Relaxed structures from a DFT study of Al substituting for Si at the Σ5 (210)[001] symmetric tilt grain boundary in fluorite NiSi2

They can include metastable forms and reference structures, such as a clean host or a free molecule. Learned potentials proposed many of the starting structures, and made any amorphous part.

A periodic cell (AlNi84Si167), relaxed in r2SCAN with the first 42 atoms held:
252
Lattice="10.7722 0 0 5.3861 12.0437 0 0 0 25.7388" pbc="T T T"
Si 12.147 4.046 0.102
Si 4.014 4.057 0.12
Ni 2.696 5.966 0.09
Si 9.455 10.068 0.102
Si 12.093 10.079 0.12
Ni 10.775 11.988 0.09
Si 9.263 4.115 0.163
Si 6.57 10.136 0.163
Si 6.797 3.93 0.279
Si 14.876 9.952 0.279
Ni 10.621 0.058 0.409
Ni 7.928 6.08 0.409
Si 1.195 1.73 1.262
Si 4.316 1.717 1.298
Si 9.155 1.817 1.287
Si 12.395 7.739 1.298
Si 6.462 7.84 1.287
Si 9.274 7.751 1.262
Ni 6.696 1.787 1.36
Ni 4.003 7.809 1.36
Ni 10.716 3.628 1.915
Ni 8.023 9.65 1.915
Ni 5.268 3.761 1.99
Ni 13.347 9.783 1.99
Si 3.988 5.501 23.761
Si 6.817 5.533 23.784
Si 9.336 5.643 23.813
Si 12.13 5.596 23.805
Si 12.068 11.523 23.761
Si 9.437 11.618 23.805
Si 14.896 11.555 23.784
Si 6.643 11.665 23.813
Ni 5.478 3.757 24.126
Ni 10.667 3.772 24.136
Ni 7.974 9.794 24.136
Ni 13.557 9.779 24.126
Si 9.615 1.795 24.716
Si 6.922 7.817 24.716
Si 6.573 1.77 24.83
Si 3.88 7.792 24.83
Si 2.765 2.062 25.245
Si 10.844 8.084 25.245
Si 12.138 5.444 2.302
Si 3.983 5.642 2.286
Si 9.443 11.466 2.306
Si 12.061 11.662 2.289
Si 6.719 5.473 2.424
Si 9.371 5.471 2.36
Si 6.677 11.494 2.36
Si 14.8 11.494 2.424
Ni 2.697 1.208 3.015
Ni 10.777 7.23 3.012
Ni 8.151 1.215 3.218
Ni 5.457 7.24 3.221
Si 6.716 2.992 3.594
Si 12.11 3.009 3.646
Si 9.418 9.028 3.645
Si 14.792 9.014 3.598
Si 4.006 3.027 3.69
Si 9.449 3.016 3.734
Si 6.758 9.039 3.735
Si 12.086 9.047 3.691
Ni 2.654 4.869 4.134
Ni 10.732 10.885 4.14
Ni 8.1 4.838 4.199
Ni 5.407 10.862 4.2
Si 1.381 0.589 4.842
Si 4.022 0.605 4.831
Si 9.462 6.606 4.834
Si 12.099 6.626 4.83
Si 6.723 0.575 4.869
Si 9.459 0.577 4.902
Si 4.032 6.601 4.873
Si 6.771 6.6 4.9
Ni 5.378 2.378 5.477
Ni 10.829 2.38 5.495
Ni 8.142 8.401 5.498
Ni 13.451 8.401 5.486
Si 4.033 4.221 5.969
Si 6.738 4.183 5.993
Si 9.452 4.197 6.013
Si 12.149 4.22 6
Si 6.757 10.219 6.008
Si 9.454 10.242 5.999
Si 12.097 10.234 5.983
Si 14.815 10.205 5.994
Ni 10.789 5.991 6.638
Ni 8.1 12.009 6.637
Ni 5.389 5.968 6.665
Ni 13.454 11.982 6.662
Si 9.434 1.732 7.245
Si 6.746 7.757 7.243
Si 1.374 1.758 7.272
Si 4.061 1.767 7.289
Si 6.731 1.75 7.272
Si 4.039 7.768 7.275
Si 9.452 7.775 7.269
Si 12.137 7.78 7.293
Ni 2.737 3.609 7.742
Ni 8.097 3.57 7.756
Ni 5.407 9.584 7.751
Ni 10.785 9.617 7.772
Si 9.443 5.365 8.428
Si 12.121 5.369 8.445
Si 6.753 11.379 8.424
Si 9.43 11.403 8.439
Si 4.077 5.344 8.495
Si 6.728 5.324 8.463
Si 14.792 11.326 8.459
Si 12.152 11.363 8.497
Ni 10.744 1.06 9.019
Ni 8.077 7.128 9.029
Ni 5.409 1.114 9.08
Ni 13.483 7.14 9.081
Si 9.454 2.925 9.542
Si 6.756 8.954 9.538
Si 6.772 2.933 9.635
Al 1.339 2.966 9.596
Si 4.026 2.964 9.643
Si 4.079 8.956 9.637
Si 9.413 8.989 9.558
Si 12.112 8.987 9.641
Ni 8.089 10.779 10.24
Ni 5.427 4.709 10.265
Ni 10.739 4.807 10.262
Ni 13.495 10.724 10.269
Si 6.728 0.421 10.939
Si 9.505 0.376 10.933
Si 1.278 0.512 10.884
Si 4.113 0.51 10.906
Si 4.027 6.443 10.933
Si 6.817 6.402 10.943
Si 9.32 6.531 10.932
Si 12.163 6.55 10.893
Ni 2.663 2.229 11.327
Ni 8.175 2.247 11.271
Ni 5.494 8.274 11.267
Ni 10.676 8.297 11.262
Si 6.534 10.267 11.84
Si 9.212 4.232 11.85
Si 12.271 4.242 11.951
Si 9.58 10.277 11.965
Si 5.295 3.953 12.376
Si 13.388 9.976 12.376
Ni 5.415 0.035 12.985
Si 4.105 1.941 13.037
Si 9.591 1.908 13.028
Si 6.702 1.977 12.977
Ni 13.459 6.072 12.956
Si 6.891 7.937 13.034
Si 4.01 7.992 12.969
Si 12.145 7.982 12.991
Si 9.357 8.109 13.15
Si 1.296 2.079 13.16
Ni 8.221 5.967 13.278
Ni 5.533 11.993 13.264
Si 6.878 4.295 14.129
Si 7.007 10.227 14.147
Si 14.961 10.317 14.126
Si 9.703 4.2 14.151
Ni 12.153 4.224 14.221
Si 3.761 4.3 14.173
Ni 9.464 10.251 14.232
Si 11.852 10.31 14.18
Ni 8.136 2.397 14.784
Ni 5.439 8.42 14.784
Ni 2.815 2.258 14.881
Ni 10.888 8.273 14.86
Si 4.101 0.374 15.17
Si 9.478 0.549 15.226
Si 6.721 0.573 15.179
Si 12.177 6.395 15.158
Si 4.02 6.598 15.175
Si 6.787 6.574 15.228
Si 1.359 0.546 15.293
Si 9.436 6.564 15.294
Ni 5.381 4.816 15.886
Ni 13.463 10.831 15.887
Ni 10.704 4.799 16.089
Ni 8.006 10.822 16.089
Si 1.365 3.025 16.474
Si 6.741 3.014 16.515
Si 4.049 9.033 16.518
Si 9.445 9.046 16.467
Si 4.076 2.997 16.574
Si 9.401 3.002 16.605
Si 6.706 9.023 16.605
Si 12.15 9.011 16.561
Ni 5.427 1.153 17.013
Ni 13.504 7.175 17.012
Ni 10.749 1.177 17.067
Ni 8.059 7.2 17.069
Si 4.057 5.414 17.704
Si 6.697 5.433 17.707
Si 12.126 5.44 17.744
Si 12.138 11.434 17.702
Si 9.433 11.461 17.744
Si 14.777 11.452 17.707
Si 9.392 5.441 17.771
Si 6.697 11.462 17.773
Ni 2.704 3.639 18.361
Ni 8.019 3.639 18.371
Ni 5.327 9.659 18.374
Ni 10.784 9.659 18.353
Si 1.338 1.834 18.865
Si 4.057 1.803 18.857
Si 6.706 1.797 18.87
Si 9.401 1.818 18.877
Si 4.011 7.818 18.87
Si 6.71 7.84 18.878
Si 12.135 7.824 18.855
Si 9.418 7.857 18.865
Ni 8.06 0.028 19.511
Ni 2.696 0.057 19.539
Ni 5.367 6.05 19.512
Ni 10.774 6.078 19.54
Si 6.704 4.265 20.139
Si 9.411 4.288 20.117
Si 12.118 4.269 20.148
Si 6.719 10.31 20.118
Si 9.427 10.291 20.146
Si 14.783 10.286 20.139
Si 4.021 4.253 20.164
Si 12.099 10.274 20.161
Ni 5.373 2.419 20.643
Ni 10.746 2.451 20.626
Ni 13.45 8.441 20.642
Ni 8.055 8.474 20.626
Si 6.727 0.643 21.309
Si 1.349 0.7 21.334
Si 9.401 0.661 21.298
Si 4.033 6.665 21.31
Si 6.709 6.684 21.298
Si 9.428 6.722 21.334
Si 4.005 0.675 21.368
Si 12.084 6.696 21.368
Ni 8.073 4.926 21.901
Ni 5.38 10.948 21.901
Ni 10.756 10.925 21.95
Ni 2.676 4.903 21.951
Si 6.744 3.057 22.426
Si 9.396 3.098 22.41
Si 6.704 9.12 22.41
Si 14.822 9.079 22.426
Si 4.041 3.05 22.51
Si 12.078 3.086 22.508
Si 9.385 9.108 22.508
Si 12.12 9.072 22.51
Ni 2.654 1.31 23.135
Ni 8.07 1.269 23.111
Ni 5.377 7.29 23.111
Ni 10.733 7.331 23.136

A periodic cell (AlNi84Si167), relaxed in r2SCAN with the first 42 atoms held:
252
Lattice="10.7722 0 0 5.3861 12.0437 0 0 0 25.7388" pbc="T T T"
Si 12.147 4.046 0.102
Si 4.014 4.057 0.12
Ni 2.696 5.966 0.09
Si 9.455 10.068 0.102
Si 12.093 10.079 0.12
Ni 10.775 11.988 0.09
Si 9.263 4.115 0.163
Si 6.57 10.136 0.163
Si 6.797 3.93 0.279
Si 14.876 9.952 0.279
Ni 10.621 0.058 0.409
Ni 7.928 6.08 0.409
Si 1.195 1.73 1.262
Si 4.316 1.717 1.298
Si 9.155 1.817 1.287
Si 12.395 7.739 1.298
Si 6.462 7.84 1.287
Si 9.274 7.751 1.262
Ni 6.696 1.787 1.36
Ni 4.003 7.809 1.36
Ni 10.716 3.628 1.915
Ni 8.023 9.65 1.915
Ni 5.268 3.761 1.99
Ni 13.347 9.783 1.99
Si 3.988 5.501 23.761
Si 6.817 5.533 23.784
Si 9.336 5.643 23.813
Si 12.13 5.596 23.805
Si 12.068 11.523 23.761
Si 9.437 11.618 23.805
Si 14.896 11.555 23.784
Si 6.643 11.665 23.813
Ni 5.478 3.757 24.126
Ni 10.667 3.772 24.136
Ni 7.974 9.794 24.136
Ni 13.557 9.779 24.126
Si 9.615 1.795 24.716
Si 6.922 7.817 24.716
Si 6.573 1.77 24.83
Si 3.88 7.792 24.83
Si 2.765 2.062 25.245
Si 10.844 8.084 25.245
Si 12.139 5.445 2.307
Si 3.983 5.642 2.291
Si 9.445 11.466 2.302
Si 12.062 11.663 2.288
Si 6.72 5.474 2.422
Si 9.372 5.473 2.357
Si 6.68 11.495 2.355
Si 14.799 11.495 2.422
Ni 2.7 1.21 3.015
Ni 10.779 7.23 3.014
Ni 8.151 1.224 3.205
Ni 5.457 7.239 3.223
Si 6.715 2.996 3.595
Si 12.116 3.014 3.644
Si 9.419 9.029 3.645
Si 14.794 9.015 3.596
Si 4.005 3.035 3.69
Si 9.451 3.02 3.732
Si 6.76 9.037 3.735
Si 12.087 9.049 3.691
Ni 2.656 4.873 4.148
Ni 10.731 10.889 4.14
Ni 8.101 4.841 4.196
Ni 5.412 10.862 4.195
Si 1.385 0.588 4.834
Si 4.024 0.61 4.83
Si 6.718 0.592 4.846
Si 9.464 6.607 4.837
Si 12.1 6.633 4.836
Si 9.472 0.59 4.875
Si 4.037 6.606 4.882
Si 6.769 6.6 4.904
Ni 5.372 2.389 5.482
Ni 10.839 2.387 5.495
Ni 8.143 8.397 5.5
Ni 13.455 8.408 5.488
Si 4.029 4.225 5.989
Si 6.742 4.19 5.994
Si 9.451 4.204 6.007
Si 12.148 4.229 6.003
Si 6.766 10.22 6.001
Si 9.451 10.242 5.994
Si 12.103 10.243 5.979
Si 14.823 10.21 5.987
Ni 10.789 5.994 6.646
Ni 8.102 12.014 6.64
Ni 13.464 12.008 6.61
Ni 5.393 5.969 6.678
Si 9.443 1.74 7.232
Si 1.39 1.768 7.259
Si 4.053 1.777 7.283
Si 6.735 1.758 7.265
Si 4.043 7.777 7.282
Si 6.76 7.754 7.257
Si 9.452 7.776 7.277
Si 12.141 7.791 7.294
Ni 5.425 9.588 7.748
Ni 2.711 3.612 7.772
Ni 8.106 3.571 7.754
Ni 10.781 9.62 7.768
Si 9.453 5.359 8.437
Si 12.126 5.381 8.445
Si 6.762 11.379 8.427
Si 9.431 11.396 8.44
Si 12.137 11.397 8.414
Si 14.84 11.376 8.375
Si 4.079 5.35 8.506
Si 6.734 5.322 8.476
Ni 10.798 1.113 9.013
Ni 5.395 1.126 9.067
Ni 8.094 7.117 9.056
Ni 13.486 7.137 9.083
Si 9.461 2.924 9.535
Si 6.774 2.938 9.634
Si 1.352 2.965 9.56
Si 4.035 2.968 9.64
Si 6.753 8.94 9.552
Si 4.071 8.974 9.639
Si 9.433 8.984 9.572
Si 12.144 9.006 9.632
Ni 13.514 10.79 10.092
Ni 10.787 4.748 10.246
Ni 8.086 10.764 10.244
Ni 5.422 4.707 10.272
Si 6.749 0.425 10.892
Si 9.502 0.369 10.906
Si 1.248 0.474 10.908
Si 4.105 0.499 10.884
Si 4.031 6.447 10.946
Si 9.364 6.519 10.93
Si 12.177 6.535 10.902
Si 6.812 6.405 10.956
Ni 2.61 2.233 11.263
Ni 8.189 2.244 11.259
Ni 5.468 8.276 11.278
Ni 10.724 8.3 11.274
Si 9.241 4.217 11.848
Si 6.529 10.247 11.854
Si 12.27 4.227 11.966
Si 9.566 10.259 11.97
Al 13.2 10.127 12.241
Si 5.301 3.931 12.374
Ni 10.837 12.035 12.929
Si 4.095 1.911 12.993
Si 9.584 1.884 13.029
Si 6.714 1.952 12.966
Ni 13.453 6.044 12.959
Si 6.89 7.927 13.037
Si 3.953 8.03 12.976
Si 12.153 7.976 13.04
Si 1.278 2.058 13.148
Ni 8.228 5.957 13.242
Si 9.364 8.095 13.152
Ni 5.515 11.963 13.31
Si 6.883 4.282 14.122
Si 14.898 10.291 14.116
Si 9.691 4.181 14.155
Ni 12.154 4.198 14.235
Si 3.758 4.278 14.165
Si 6.967 10.215 14.176
Ni 9.44 10.241 14.243
Si 11.798 10.285 14.258
Ni 8.134 2.385 14.784
Ni 5.431 8.401 14.787
Ni 2.82 2.222 14.852
Ni 10.854 8.242 14.891
Si 4.101 0.347 15.177
Si 9.473 0.533 15.241
Si 6.713 0.57 15.197
Si 12.169 6.376 15.164
Si 4.012 6.582 15.16
Si 6.776 6.558 15.226
Si 1.35 0.528 15.305
Si 9.413 6.533 15.297
Ni 5.376 4.796 15.877
Ni 13.442 10.821 15.904
Ni 10.696 4.78 16.088
Ni 7.997 10.803 16.104
Si 1.368 3.005 16.462
Si 6.736 3.001 16.515
Si 4.038 9.024 16.518
Si 9.426 9.028 16.491
Si 4.064 2.98 16.561
Si 9.396 2.985 16.608
Si 6.694 9.005 16.61
Si 12.136 8.992 16.579
Ni 5.417 1.147 17.025
Ni 13.5 7.16 17.011
Ni 10.747 1.167 17.079
Ni 8.043 7.178 17.074
Si 4.054 5.402 17.698
Si 6.685 5.415 17.708
Si 12.119 5.428 17.743
Si 12.127 11.427 17.719
Si 14.77 11.442 17.714
Si 9.387 5.426 17.773
Si 6.691 11.453 17.784
Si 9.425 11.451 17.752
Ni 2.7 3.628 18.353
Ni 8.014 3.626 18.371
Ni 5.319 9.649 18.376
Ni 10.775 9.648 18.366
Si 1.335 1.826 18.869
Si 4.051 1.797 18.86
Si 6.7 1.788 18.877
Si 9.399 1.811 18.885
Si 4.005 7.807 18.869
Si 6.701 7.828 18.883
Si 9.407 7.844 18.869
Si 12.132 7.813 18.86
Ni 2.692 0.05 19.547
Ni 8.057 0.022 19.52
Ni 5.359 6.039 19.513
Ni 10.77 6.07 19.54
Si 6.7 4.257 20.14
Si 9.407 4.279 20.117
Si 12.117 4.263 20.146
Si 6.713 10.302 20.12
Si 14.779 10.28 20.143
Si 4.014 4.244 20.161
Si 9.421 10.284 20.154
Si 12.095 10.267 20.166
Ni 5.368 2.415 20.646
Ni 10.745 2.448 20.63
Ni 13.448 8.434 20.645
Ni 8.048 8.466 20.63
Si 6.723 0.639 21.314
Si 1.347 0.696 21.338
Si 9.4 0.657 21.302
Si 4.031 6.659 21.31
Si 6.703 6.676 21.299
Si 9.426 6.717 21.335
Si 4.003 0.67 21.371
Si 12.08 6.691 21.369
Ni 8.071 4.922 21.901
Ni 5.378 10.944 21.903
Ni 2.674 4.899 21.951
Ni 10.754 10.921 21.953
Si 6.741 3.054 22.427
Si 9.395 3.096 22.412
Si 6.702 9.116 22.412
Si 14.82 9.075 22.426
Si 4.039 3.049 22.512
Si 12.077 3.084 22.509
Si 9.382 9.104 22.508
Si 12.119 9.069 22.512
Ni 2.653 1.309 23.137
Ni 8.069 1.268 23.112
Ni 5.376 7.288 23.112
Ni 10.731 7.33 23.136

A periodic cell (AlNi84Si167), relaxed in r2SCAN with the first 42 atoms held:
252
Lattice="10.7722 0 0 5.3861 12.0437 0 0 0 25.7388" pbc="T T T"
Si 12.147 4.046 0.102
Si 4.014 4.057 0.12
Ni 2.696 5.966 0.09
Si 9.455 10.068 0.102
Si 12.093 10.079 0.12
Ni 10.775 11.988 0.09
Si 9.263 4.115 0.163
Si 6.57 10.136 0.163
Si 6.797 3.93 0.279
Si 14.876 9.952 0.279
Ni 10.621 0.058 0.409
Ni 7.928 6.08 0.409
Si 1.195 1.73 1.262
Si 4.316 1.717 1.298
Si 9.155 1.817 1.287
Si 12.395 7.739 1.298
Si 6.462 7.84 1.287
Si 9.274 7.751 1.262
Ni 6.696 1.787 1.36
Ni 4.003 7.809 1.36
Ni 10.716 3.628 1.915
Ni 8.023 9.65 1.915
Ni 5.268 3.761 1.99
Ni 13.347 9.783 1.99
Si 3.988 5.501 23.761
Si 6.817 5.533 23.784
Si 9.336 5.643 23.813
Si 12.13 5.596 23.805
Si 12.068 11.523 23.761
Si 9.437 11.618 23.805
Si 14.896 11.555 23.784
Si 6.643 11.665 23.813
Ni 5.478 3.757 24.126
Ni 10.667 3.772 24.136
Ni 7.974 9.794 24.136
Ni 13.557 9.779 24.126
Si 9.615 1.795 24.716
Si 6.922 7.817 24.716
Si 6.573 1.77 24.83
Si 3.88 7.792 24.83
Si 2.765 2.062 25.245
Si 10.844 8.084 25.245
Si 12.138 5.444 2.306
Si 3.983 5.641 2.29
Si 9.445 11.466 2.305
Si 12.063 11.663 2.289
Si 6.72 5.473 2.423
Si 9.371 5.472 2.358
Si 6.678 11.495 2.357
Si 14.799 11.495 2.423
Ni 2.7 1.209 3.013
Ni 10.778 7.231 3.013
Ni 8.151 1.218 3.22
Ni 5.458 7.24 3.221
Si 6.715 2.994 3.596
Si 12.112 3.009 3.645
Si 9.419 9.031 3.646
Si 14.794 9.015 3.596
Si 4.008 3.03 3.691
Si 9.451 3.017 3.735
Si 6.759 9.039 3.736
Si 12.087 9.051 3.691
Ni 2.655 4.868 4.144
Ni 10.734 10.89 4.141
Ni 8.101 4.84 4.197
Ni 5.408 10.862 4.197
Si 1.383 0.587 4.834
Si 4.023 0.608 4.829
Si 9.462 6.609 4.835
Si 12.102 6.63 4.831
Si 6.726 0.581 4.873
Si 9.463 0.578 4.9
Si 4.034 6.602 4.876
Si 6.77 6.6 4.903
Ni 5.376 2.384 5.482
Ni 10.834 2.381 5.499
Ni 8.141 8.402 5.501
Ni 13.455 8.405 5.484
Si 4.027 4.219 5.984
Si 6.741 4.186 5.995
Si 9.451 4.201 6.007
Si 12.147 4.224 5.999
Si 6.759 10.223 6.006
Si 9.455 10.245 5.997
Si 12.104 10.24 5.983
Si 14.821 10.207 5.994
Ni 10.791 5.992 6.64
Ni 8.1 12.014 6.638
Ni 5.388 5.964 6.671
Ni 13.466 11.987 6.667
Si 9.443 1.733 7.245
Si 1.38 1.757 7.265
Si 4.061 1.768 7.286
Si 6.735 1.752 7.273
Si 4.043 7.773 7.274
Si 6.752 7.753 7.251
Si 9.454 7.777 7.271
Si 12.139 7.79 7.288
Ni 2.711 3.6 7.768
Ni 8.106 3.569 7.756
Ni 5.415 9.59 7.754
Ni 10.787 9.623 7.768
Si 9.45 5.359 8.429
Si 12.13 5.377 8.435
Si 6.759 11.38 8.425
Si 9.433 11.399 8.437
Si 4.077 5.344 8.497
Si 6.734 5.321 8.469
Si 14.817 11.346 8.458
Si 12.156 11.369 8.493
Ni 10.787 1.099 9.028
Ni 8.089 7.116 9.039
Ni 5.405 1.117 9.074
Ni 13.486 7.137 9.076
Si 9.459 2.923 9.535
Si 6.763 8.942 9.542
Si 6.776 2.931 9.64
Si 1.343 2.966 9.552
Si 4.042 2.968 9.634
Si 4.084 8.955 9.634
Si 9.419 8.986 9.555
Si 12.128 8.996 9.629
Ni 10.786 4.753 10.232
Ni 8.087 10.773 10.238
Ni 5.424 4.707 10.263
Ni 13.513 10.736 10.252
Si 6.728 0.423 10.927
Si 9.524 0.374 10.939
Si 1.269 0.488 10.913
Si 4.093 0.518 10.886
Si 4.035 6.446 10.934
Si 9.362 6.518 10.908
Si 12.173 6.542 10.891
Si 6.825 6.394 10.956
Ni 10.7 8.297 11.245
Ni 8.194 2.236 11.261
Ni 2.608 2.263 11.252
Ni 5.491 8.269 11.267
Si 9.259 4.203 11.835
Si 6.545 10.242 11.845
Si 12.281 4.251 11.954
Si 9.58 10.264 11.955
Si 5.315 3.956 12.376
Si 13.398 9.991 12.36
Ni 5.385 0.057 12.94
Si 9.589 1.915 13.033
Si 4.068 1.96 12.988
Si 6.706 1.98 12.962
Ni 13.461 6.082 12.959
Si 6.892 7.93 13.036
Si 4.006 8.004 12.966
Si 12.158 7.999 12.985
Si 1.292 2.089 13.142
Ni 8.215 5.958 13.101
Si 9.383 8.102 13.136
Ni 5.537 11.993 13.258
Si 6.902 4.323 14.119
Si 14.96 10.325 14.124
Si 9.679 4.202 14.154
Ni 12.165 4.23 14.218
Si 3.762 4.301 14.162
Si 7.008 10.223 14.151
Ni 9.458 10.264 14.218
Si 11.852 10.346 14.15
Ni 8.13 2.399 14.778
Ni 10.926 8.329 14.847
Ni 5.428 8.425 14.782
Ni 2.813 2.251 14.857
Si 4.096 0.374 15.156
Si 6.712 0.583 15.171
Si 9.482 0.557 15.228
Si 12.149 6.408 15.172
Si 4.004 6.6 15.169
Si 6.764 6.588 15.248
Si 1.36 0.542 15.291
Al 9.417 6.57 15.273
Ni 5.376 4.817 15.876
Ni 13.464 10.846 15.881
Ni 10.723 4.755 16.093
Ni 8.008 10.817 16.088
Si 1.376 3.005 16.474
Si 6.738 3.018 16.511
Si 9.446 9.032 16.462
Si 14.813 9.04 16.519
Si 4.072 2.995 16.556
Si 9.4 2.991 16.608
Si 6.692 9.031 16.613
Si 12.156 9.021 16.565
Ni 5.421 1.153 17.007
Ni 13.506 7.176 17.017
Ni 10.753 1.165 17.071
Ni 8.015 7.217 17.115
Si 4.057 5.413 17.703
Si 6.685 5.432 17.715
Si 12.125 5.434 17.739
Si 12.135 11.437 17.699
Si 9.432 11.456 17.738
Si 14.771 11.455 17.711
Si 9.388 5.447 17.751
Si 6.697 11.454 17.773
Ni 2.713 3.633 18.357
Ni 8.014 3.636 18.367
Ni 5.312 9.664 18.38
Ni 10.785 9.661 18.356
Si 1.341 1.831 18.861
Si 4.058 1.798 18.853
Si 6.699 1.797 18.866
Si 9.399 1.817 18.876
Si 4.008 7.815 18.873
Si 6.689 7.846 18.9
Si 12.131 7.823 18.852
Si 9.412 7.858 18.867
Ni 8.052 0.032 19.512
Ni 2.696 0.052 19.537
Ni 5.356 6.043 19.522
Ni 10.773 6.078 19.535
Si 6.702 4.262 20.138
Si 9.409 4.29 20.106
Si 12.119 4.27 20.142
Si 6.716 10.307 20.118
Si 9.427 10.288 20.146
Si 14.773 10.29 20.143
Si 4.016 4.247 20.167
Si 12.097 10.273 20.162
Ni 5.37 2.417 20.643
Ni 10.747 2.453 20.62
Ni 13.447 8.44 20.643
Ni 8.053 8.477 20.636
Si 6.724 0.643 21.311
Si 1.348 0.7 21.331
Si 9.4 0.663 21.296
Si 4.026 6.663 21.314
Si 6.707 6.682 21.299
Si 9.428 6.721 21.33
Si 4.004 0.672 21.367
Si 12.081 6.694 21.365
Ni 8.074 4.925 21.898
Ni 5.377 10.949 21.9
Ni 2.672 4.901 21.953
Ni 10.755 10.924 21.951
Si 6.743 3.057 22.425
Si 9.398 3.099 22.406
Si 6.701 9.122 22.414
Si 14.821 9.078 22.425
Si 4.04 3.05 22.51
Si 12.075 3.085 22.506
Si 9.385 9.108 22.51
Si 12.118 9.071 22.51
Ni 2.652 1.31 23.134
Ni 8.071 1.269 23.11
Ni 5.376 7.29 23.111
Ni 10.732 7.331 23.136
